Relaxed point defects in BaAl2Te4 (P2/m)

Each is one defect in a periodic cell, named by the atoms that it adds and removes. Nearby atoms may have rearranged, and its site needn't be the most stable one. Unless it was free, the lattice is the bulk crystal's, which may come from another functional.

Al in place of one Te atom (Al17Ba8Te31, charge +1), relaxed in r2SCAN+rVV10:
56
Lattice="11.7803 0 6.9257 11.8566 0 -6.8927 0.0382 12.0978 -6.9092" pbc="T T T"
Al 14.709 11.148 -11.445
Ba 11.691 9.083 -10.427
Al 16.388 11.894 -9.717
Te 12.818 6.104 -8.634
Te 8.895 8.059 -8.574
Al 10.341 6.042 -7.689
Te 3.907 12.086 -7.123
Te 15.873 12.065 -7.127
Te 11.858 10.077 -6.98
Ba 5.986 9.105 -6.875
Te 11.779 1.981 -6.835
Ba 17.79 9.052 -6.832
Al 1.306 11.904 -6.37
Al 13.412 12.084 -6.292
Al 13.352 6.058 -6.065
Te 6.891 6.08 -5.169
Te 14.769 4.023 -5.134
Te 10.861 6.046 -5.119
Te 18.698 6.02 -5.137
Te 14.792 8.066 -5.148
Te 2.972 8.261 -5.062
Al 16.207 6.046 -4.206
Al 4.461 6.164 -4.171
Al 7.55 0.027 -4.051
Ba 11.782 9.077 -3.52
Te 5.928 2.016 -3.422
Te 17.747 1.962 -3.408
Ba 11.816 3.097 -3.429
Te 6.275 9.963 -3.389
Te 17.843 10.056 -3.406
Te 10.042 0.068 -3.259
Al 16.217 12.037 -2.898
Al 7.433 6.04 -2.594
Al 19.238 6.041 -2.572
Te 8.871 4.02 -1.68
Te 20.687 4.027 -1.665
Te 12.801 6.129 -1.712
Te 8.873 8.028 -1.685
Te 4.947 6.062 -1.628
Te 16.751 6.083 -1.638
Al 10.306 6.044 -0.782
Al 10.262 0.035 -0.614
Al 21.976 0 -0.649
Te 11.54 9.932 -0.104
Te 11.851 2.049 0.003
Ba 17.68 3.053 0.039
Ba 5.885 3.013 0.057
Te 7.787 0.033 0.197
Te 19.544 0.027 0.236
Al 13.246 6.188 0.849
Te 14.752 4.244 1.765
Te 10.799 6.054 1.806
Al 7.537 0.026 2.834
Te 13.7 0.001 3.251
Ba 11.849 3.076 3.513
Te 9.99 0.087 3.616

Al in place of one Te atom (Al17Ba8Te31, charge +3), relaxed in r2SCAN+rVV10:
56
Lattice="11.7803 0 6.9257 11.8566 0 -6.8927 0.0382 12.0978 -6.9092" pbc="T T T"
Al 7.627 12.081 -10.919
Ba 11.826 8.985 -10.359
Te 10.111 12.05 -10.124
Al 16.145 12.095 -9.568
Te 12.797 5.989 -8.638
Te 8.909 8.015 -8.553
Al 10.301 5.962 -7.694
Al 1.452 12.052 -7.634
Al 10.229 12.042 -7.481
Al 22.002 12.05 -7.489
Te 3.994 12.09 -6.997
Te 15.766 12.094 -6.979
Te 11.826 1.98 -6.909
Te 11.816 10.017 -6.854
Ba 5.958 8.976 -6.809
Ba 17.726 9.016 -6.796
Te 7.749 12.054 -6.682
Te 19.568 12.077 -6.63
Al 13.263 12.082 -6.253
Al 13.207 6.011 -6.098
Te 14.818 3.958 -5.122
Te 10.795 5.923 -5.108
Te 6.859 6.026 -5.142
Te 18.753 6.043 -5.122
Te 14.752 7.884 -5.119
Te 2.937 8.064 -5.145
Al 15.312 1.354 -4.661
Al 4.361 6.037 -4.212
Al 16.319 6.002 -4.157
Al 7.497 12.019 -4.06
Te 17.805 2.046 -3.458
Te 13.784 12.069 -3.459
Te 6.061 2.073 -3.415
Ba 11.785 3.016 -3.393
Ba 11.755 8.936 -3.441
Te 5.837 10.104 -3.354
Te 17.791 10.082 -3.33
Te 9.95 12.066 -3.236
Al 7.393 6.059 -2.583
Al 19.249 6.005 -2.539
Te 20.639 3.957 -1.654
Te 8.9 4.058 -1.709
Te 12.786 6.008 -1.713
Te 8.819 8.072 -1.672
Te 4.904 6.045 -1.645
Te 16.747 6.013 -1.614
Al 10.303 6.08 -0.78
Ba 6.055 3.132 -0.043
Te 11.778 10.029 -0.031
Te 11.72 2.007 0.065
Ba 17.677 3.055 0.102
Al 13.297 6.028 0.861
Te 14.714 4.012 1.802
Te 10.801 6.049 1.791
Ba 11.708 3.06 3.46
Al 16.302 0.082 4.063

Al in place of one Te atom (Al17Ba8Te31, charge +5), loosely relaxed in r2SCAN+rVV10:
56
Lattice="11.7803 0 6.9257 11.8566 0 -6.8927 0.0382 12.0978 -6.9092" pbc="T T T"
Al 7.658 12.031 -11.052
Ba 11.882 9.014 -10.371
Te 10.079 12.052 -10.172
Te 12.82 6.056 -8.683
Te 8.908 8.069 -8.642
Al 10.273 6.014 -7.746
Al 10.209 12.043 -7.542
Ba 5.939 9.018 -6.972
Ba 17.83 9.073 -6.942
Te 11.797 2.118 -6.837
Te 11.798 9.984 -6.845
Al 12.884 6.948 -6.326
Al 13.224 12.057 -6.13
Te 2.96 8.132 -5.262
Te 18.777 6.104 -5.207
Te 6.888 6.16 -5.184
Te 14.771 8.283 -5.185
Te 10.77 6.125 -5.141
Al 4.396 12.095 -4.88
Al 4.377 6.13 -4.286
Al 16.653 6.952 -4.038
Te 13.867 0.075 -3.557
Al 16.229 12.018 -3.571
Te 6.028 1.924 -3.454
Te 17.584 1.992 -3.538
Te 17.805 9.948 -3.476
Te 5.834 10.212 -3.522
Ba 11.755 3.106 -3.433
Ba 11.772 9.085 -3.315
Al 19.289 6.037 -2.6
Al 7.399 6.124 -2.624
Al 16.244 0.051 -2.222
Te 12.787 6.058 -1.794
Te 20.65 3.982 -1.731
Te 8.844 4.091 -1.737
Te 4.892 6.139 -1.703
Te 16.733 6.053 -1.68
Te 8.844 8.128 -1.71
Al 10.306 6.098 -0.818
Al 22.028 0.067 -0.566
Te 3.873 0.114 -0.43
Ba 5.904 3.186 -0.134
Te 11.722 1.96 0.022
Te 11.725 10.112 0.087
Te 7.694 0.026 0.187
Te 19.533 0.052 0.156
Ba 17.765 3.167 0.159
Te 15.771 0.057 0.252
Al 1.418 0.052 0.548
Al 13.306 6.086 0.78
Te 14.75 4.093 1.734
Te 10.825 6.085 1.737
Al 7.576 0.068 2.801
Te 13.623 0.009 3.399
Ba 11.783 3.112 3.42
Te 9.965 0.071 3.68

Al in place of one Te atom (Al17Ba8Te31, charge -1), relaxed in r2SCAN+rVV10:
56
Lattice="11.7803 0 6.9257 11.8566 0 -6.8927 0.0382 12.0978 -6.9092" pbc="T T T"
Al 7.597 12.073 -10.962
Ba 11.902 9.11 -10.441
Al 16.139 11.993 -9.802
Te 12.846 6.066 -8.666
Te 8.922 8.073 -8.689
Al 10.354 6.073 -7.753
Al 22.126 12.082 -7.533
Te 3.992 12.016 -7.137
Te 15.954 12.037 -7.078
Te 11.955 10.105 -6.998
Te 11.845 1.981 -6.91
Ba 17.773 9.047 -6.889
Ba 5.966 9.088 -6.898
Te 7.867 12.074 -6.716
Te 19.662 12.072 -6.674
Al 13.353 6.038 -6.089
Al 1.508 11.946 -6.069
Te 6.894 6.004 -5.19
Te 18.682 5.988 -5.189
Te 10.852 6.149 -5.184
Te 14.815 8.024 -5.152
Te 2.993 8.071 -5.183
Te 14.74 3.992 -5.146
Al 4.41 6.039 -4.26
Al 16.21 5.99 -4.222
Al 7.519 12.066 -4.069
Al 13.775 0.617 -3.616
Ba 11.656 3.168 -3.457
Ba 11.852 9.097 -3.483
Te 6.04 10.003 -3.455
Te 5.982 2.006 -3.447
Te 17.793 1.974 -3.421
Te 17.792 10.047 -3.439
Te 10.059 0.025 -3.265
Te 9.987 12.092 -3.275
Al 16.209 12.074 -2.818
Al 7.412 6.034 -2.611
Al 19.257 6.029 -2.627
Te 20.7 4.037 -1.681
Te 4.922 6.019 -1.686
Te 16.778 6.032 -1.659
Te 12.771 6.087 -1.727
Te 8.865 8.05 -1.73
Te 8.818 4.046 -1.592
Al 10.295 6.075 -0.757
Al 10.309 0.026 -0.625
Te 11.723 9.973 -0.051
Te 11.824 2.065 0.042
Ba 5.818 2.923 0.032
Ba 17.706 2.969 -0.009
Al 13.45 0.057 0.608
Al 13.324 6.056 0.835
Te 14.757 4.032 1.733
Te 10.85 6.05 1.812
Te 13.708 0.003 3.244
Ba 11.817 3.015 3.513

Al in place of one Te atom (Al17Ba8Te31, charge -3), loosely relaxed in r2SCAN+rVV10:
56
Lattice="11.7803 0 6.9257 11.8566 0 -6.8927 0.0382 12.0978 -6.9092" pbc="T T T"
Te 13.768 12.079 -10.559
Ba 11.803 9.026 -10.353
Te 12.803 6.046 -8.693
Te 8.931 8.076 -8.619
Al 10.293 6.047 -7.76
Al 22.102 12.079 -7.538
Te 4.103 12.089 -7.135
Te 15.916 12.094 -7.119
Ba 5.932 8.924 -6.982
Te 11.853 1.997 -6.927
Ba 17.765 8.951 -6.855
Te 11.854 10.091 -6.92
Te 19.635 12.052 -6.71
Al 13.444 12.092 -6.29
Al 13.389 6.047 -6.135
Te 14.781 4.037 -5.257
Te 14.784 8.053 -5.253
Te 6.958 6.042 -5.208
Te 10.899 6.047 -5.172
Te 18.719 6.045 -5.092
Te 2.96 8.092 -5.108
Al 4.447 6.042 -4.376
Al 7.496 0.004 -4.09
Al 7.492 12.086 -4.092
Al 16.248 6.039 -3.875
Te 5.94 2.033 -3.47
Te 17.766 2.027 -3.461
Ba 11.91 3.077 -3.475
Ba 11.914 9.017 -3.472
Te 5.939 10.054 -3.468
Te 17.768 10.066 -3.456
Te 9.976 0.039 -3.283
Te 9.973 12.048 -3.286
Al 16.209 -0.001 -2.848
Al 16.208 12.092 -2.847
Al 7.47 6.045 -2.639
Al 18.695 6.042 -2.355
Te 4.954 6.045 -1.776
Te 12.893 6.048 -1.778
Te 8.909 4.025 -1.722
Te 20.708 4.015 -1.687
Te 8.905 8.068 -1.723
Al 16.344 6.045 -1.356
Al 10.376 6.047 -0.851
Al 10.246 0.009 -0.642
Ba 17.702 3.157 -0.069
Te 11.835 2.026 -0.013
Ba 5.906 3.142 0.032
Te 11.836 10.066 -0.01
Te 7.779 0.041 0.182
Al 1.591 0 0.601
Al 13.446 6.044 0.777
Te 10.904 6.045 1.707
Te 14.732 3.994 1.824
Te 13.69 0.017 3.261
Ba 11.718 3.064 3.46

Al in place of one Te atom (Al17Ba8Te31, charge +2, atomic moments summing to 0.4 μB), relaxed in r2SCAN+rVV10:
56
Lattice="11.7803 0 6.9257 11.8566 0 -6.8927 0.0382 12.0978 -6.9092" pbc="T T T"
Ba 11.729 9.05 -10.344
Al 16.338 12.009 -9.662
Te 12.824 6.078 -8.629
Te 8.904 8.034 -8.586
Al 10.346 6.025 -7.683
Al 22.017 12.096 -7.51
Te 3.976 12.09 -7.144
Te 15.82 12.082 -7.108
Ba 6.025 9.034 -6.937
Te 11.818 10.073 -6.923
Te 11.797 1.994 -6.814
Ba 17.759 9.047 -6.826
Al 1.406 11.974 -6.51
Al 13.352 12.093 -6.266
Al 13.35 6.051 -6.058
Te 6.92 6.077 -5.169
Te 14.772 4.015 -5.138
Te 10.858 6.049 -5.115
Te 18.7 6.032 -5.14
Te 14.786 8.062 -5.142
Te 2.973 8.205 -5.092
Al 3.094 10.988 -4.704
Al 16.205 6.041 -4.214
Al 4.488 6.133 -4.183
Al 7.568 0.018 -4.041
Ba 11.79 9.065 -3.494
Te 5.946 2.013 -3.407
Te 17.733 1.992 -3.404
Ba 11.807 3.118 -3.406
Te 6.102 10 -3.442
Te 17.855 10.038 -3.422
Te 10.056 0.052 -3.241
Al 16.236 12.026 -2.984
Al 19.236 6.022 -2.576
Al 7.436 6.078 -2.59
Te 20.684 4.014 -1.657
Te 8.867 4.066 -1.675
Te 12.783 6.137 -1.721
Te 8.852 8.102 -1.691
Te 4.944 6.076 -1.637
Te 16.744 6.051 -1.646
Al 10.285 6.097 -0.786
Al 10.239 0.033 -0.598
Te 11.808 2.058 0.039
Ba 5.91 3.061 0.048
Te 11.623 9.965 -0.021
Ba 17.685 3.067 0.065
Te 7.758 0.021 0.204
Te 19.539 0.019 0.246
Al 13.215 6.144 0.832
Te 14.745 4.233 1.766
Te 10.779 6.078 1.8
Al 7.505 0.03 2.83
Te 13.691 0.003 3.274
Ba 11.811 3.086 3.489
Te 9.953 0.041 3.661

Al in place of one Te atom (Al17Ba8Te31, charge +4, atomic moments summing to 0.5 μB), loosely relaxed in r2SCAN+rVV10:
56
Lattice="11.7803 0 6.9257 11.8566 0 -6.8927 0.0382 12.0978 -6.9092" pbc="T T T"
Al 7.659 12.008 -11.066
Ba 11.895 9.042 -10.385
Te 10.085 12.051 -10.184
Te 12.811 6.085 -8.682
Te 8.911 8.079 -8.632
Al 10.27 6.023 -7.737
Al 10.2 12.03 -7.554
Ba 17.822 9.069 -7.001
Te 11.755 2.117 -6.859
Ba 5.918 9.024 -6.942
Te 11.809 9.973 -6.821
Al 12.835 7.073 -6.353
Al 13.206 12.046 -5.993
Te 6.878 6.114 -5.2
Te 18.775 6.125 -5.221
Te 2.956 8.104 -5.239
Te 14.763 8.319 -5.182
Te 10.775 6.14 -5.135
Al 4.377 6.096 -4.289
Al 16.72 7.109 -4.013
Al 16.197 12.017 -3.81
Te 13.893 0.106 -3.583
Te 17.693 2.062 -3.59
Te 6.039 1.894 -3.462
Te 17.787 9.933 -3.464
Te 5.883 10.216 -3.528
Ba 11.79 3.077 -3.444
Ba 11.779 9.08 -3.291
Al 7.403 6.085 -2.644
Al 19.29 6.056 -2.616
Al 16.296 0.108 -2.148
Te 12.792 6.042 -1.786
Te 20.642 4.002 -1.728
Te 8.859 4.066 -1.74
Te 4.898 6.099 -1.711
Te 16.741 6.075 -1.698
Te 8.843 8.093 -1.736
Al 10.306 6.082 -0.819
Al 22.02 0.058 -0.597
Te 3.842 0.081 -0.41
Ba 5.898 3.139 -0.133
Te 11.728 1.926 0.033
Te 7.692 0.006 0.149
Te 19.518 0.029 0.137
Ba 17.74 3.139 0.122
Te 11.685 10.099 0.078
Te 15.748 0.008 0.4
Al 1.398 0.048 0.599
Al 13.304 6.071 0.789
Te 14.739 4.065 1.732
Te 10.823 6.084 1.739
Al 4.377 0.06 2.062
Al 7.57 0.073 2.768
Ba 11.77 3.11 3.446
Te 13.612 0.02 3.535
Te 9.964 0.062 3.652

Al in place of one Te atom (Al17Ba8Te31, charge -2, atomic moments summing to 0.2 μB), relaxed in r2SCAN+rVV10:
56
Lattice="11.7803 0 6.9257 11.8566 0 -6.8927 0.0382 12.0978 -6.9092" pbc="T T T"
Al 13.393 12.086 -12.791
Al 7.53 12.095 -10.942
Ba 11.904 9.139 -10.36
Al 16.054 12.08 -9.877
Te 12.839 6.053 -8.665
Te 8.918 8.074 -8.634
Al 10.357 6.062 -7.712
Al 22.144 12.096 -7.495
Te 3.986 12.083 -7.126
Te 15.974 12.091 -7.098
Te 11.834 2.043 -6.921
Ba 5.943 9.135 -6.904
Ba 17.756 9.1 -6.928
Te 11.872 10.055 -6.875
Te 7.893 12.093 -6.715
Te 19.659 12.093 -6.662
Al 13.368 6.043 -6.093
Te 14.799 4.026 -5.173
Te 6.902 6.036 -5.224
Te 18.717 6.051 -5.213
Te 2.99 8.067 -5.19
Te 14.8 8.059 -5.176
Te 10.89 6.073 -5.141
Al 4.419 6.044 -4.281
Al 16.236 6.042 -4.264
Al 7.513 12.095 -4.07
Te 5.91 2.033 -3.454
Te 17.802 2.026 -3.469
Ba 11.849 2.97 -3.457
Te 6.003 10.053 -3.477
Ba 11.852 9.108 -3.413
Te 17.731 10.056 -3.444
Te 9.998 0.001 -3.286
Al 13.516 0.014 -3.31
Al 16.156 12.09 -2.801
Al 7.446 6.03 -2.649
Al 19.267 6.059 -2.641
Te 12.798 6.052 -1.757
Te 8.88 4.021 -1.709
Te 20.701 4.054 -1.707
Te 4.959 6.024 -1.708
Te 16.783 6.067 -1.693
Te 8.877 8.038 -1.718
Al 10.319 6.037 -0.793
Al 10.338 0.004 -0.665
Te 11.835 2.048 0.043
Ba 5.885 2.94 0.002
Ba 17.718 2.983 -0.04
Te 11.785 10.041 -0.015
Al 13.45 0.001 0.527
Al 13.335 6.056 0.814
Te 14.764 4.032 1.718
Te 10.862 6.027 1.776
Te 13.685 0.001 3.201
Ba 11.816 2.994 3.496
Te 9.935 0.001 3.668

Al in place of one Ba atom (Al17Ba7Te32, charge +1), relaxed in r2SCAN+rVV10:
56
Lattice="11.7803 0 6.9257 11.8566 0 -6.8927 0.0382 12.0978 -6.9092" pbc="T T T"
Al 7.572 12.093 -11.026
Ba 11.955 9.072 -10.432
Te 10.029 12.003 -10.191
Te 8.87 7.957 -8.859
Te 12.837 6.041 -8.692
Al 10.326 6.026 -7.786
Al 10.323 12.039 -7.548
Te 15.953 12.048 -7.168
Te 11.766 2.157 -6.893
Ba 17.782 8.941 -6.907
Ba 6.059 9.08 -6.874
Te 11.932 10.038 -6.937
Te 19.705 11.956 -6.731
Al 13.482 12.087 -6.303
Al 13.29 6.186 -6.149
Te 18.492 5.574 -5.287
Te 10.833 6.12 -5.197
Te 14.792 8.125 -5.181
Te 6.91 5.992 -5.1
Te 3.084 7.965 -5.123
Te 14.613 4.133 -4.958
Al 4.42 5.865 -4.19
Al 7.572 12.085 -4.213
Al 16.139 6.15 -4.121
Te 13.731 0.114 -3.687
Te 17.737 2.056 -3.627
Te 6.153 2.134 -3.536
Te 5.975 10.116 -3.47
Ba 11.603 3.031 -3.41
Ba 11.802 9.085 -3.433
Te 17.672 10.177 -3.389
Al 16.171 -0.001 -2.892
Al 19.221 5.856 -2.672
Al 7.453 5.84 -2.521
Te 12.8 6.049 -1.77
Te 20.705 3.943 -1.699
Te 8.848 7.957 -1.701
Te 4.945 5.636 -1.582
Te 16.791 6.066 -1.62
Te 8.853 3.914 -1.467
Al 10.322 5.969 -0.79
Al 22.148 0.008 -0.618
Te 4.184 0.792 -0.263
Te 12.13 10.237 -0.078
Te 11.849 1.977 -0.017
Ba 17.764 2.974 -0.007
Te 7.806 0.025 0.113
Al 1.671 0.312 0.585
Al 13.37 6.023 0.8
Al 5.014 3.255 0.906
Te 14.765 3.949 1.649
Te 10.893 6.065 1.766
Te 13.753 0.036 3.254
Ba 11.815 3.026 3.408
Te 9.952 0.025 3.632
Al 16.238 0.283 3.977
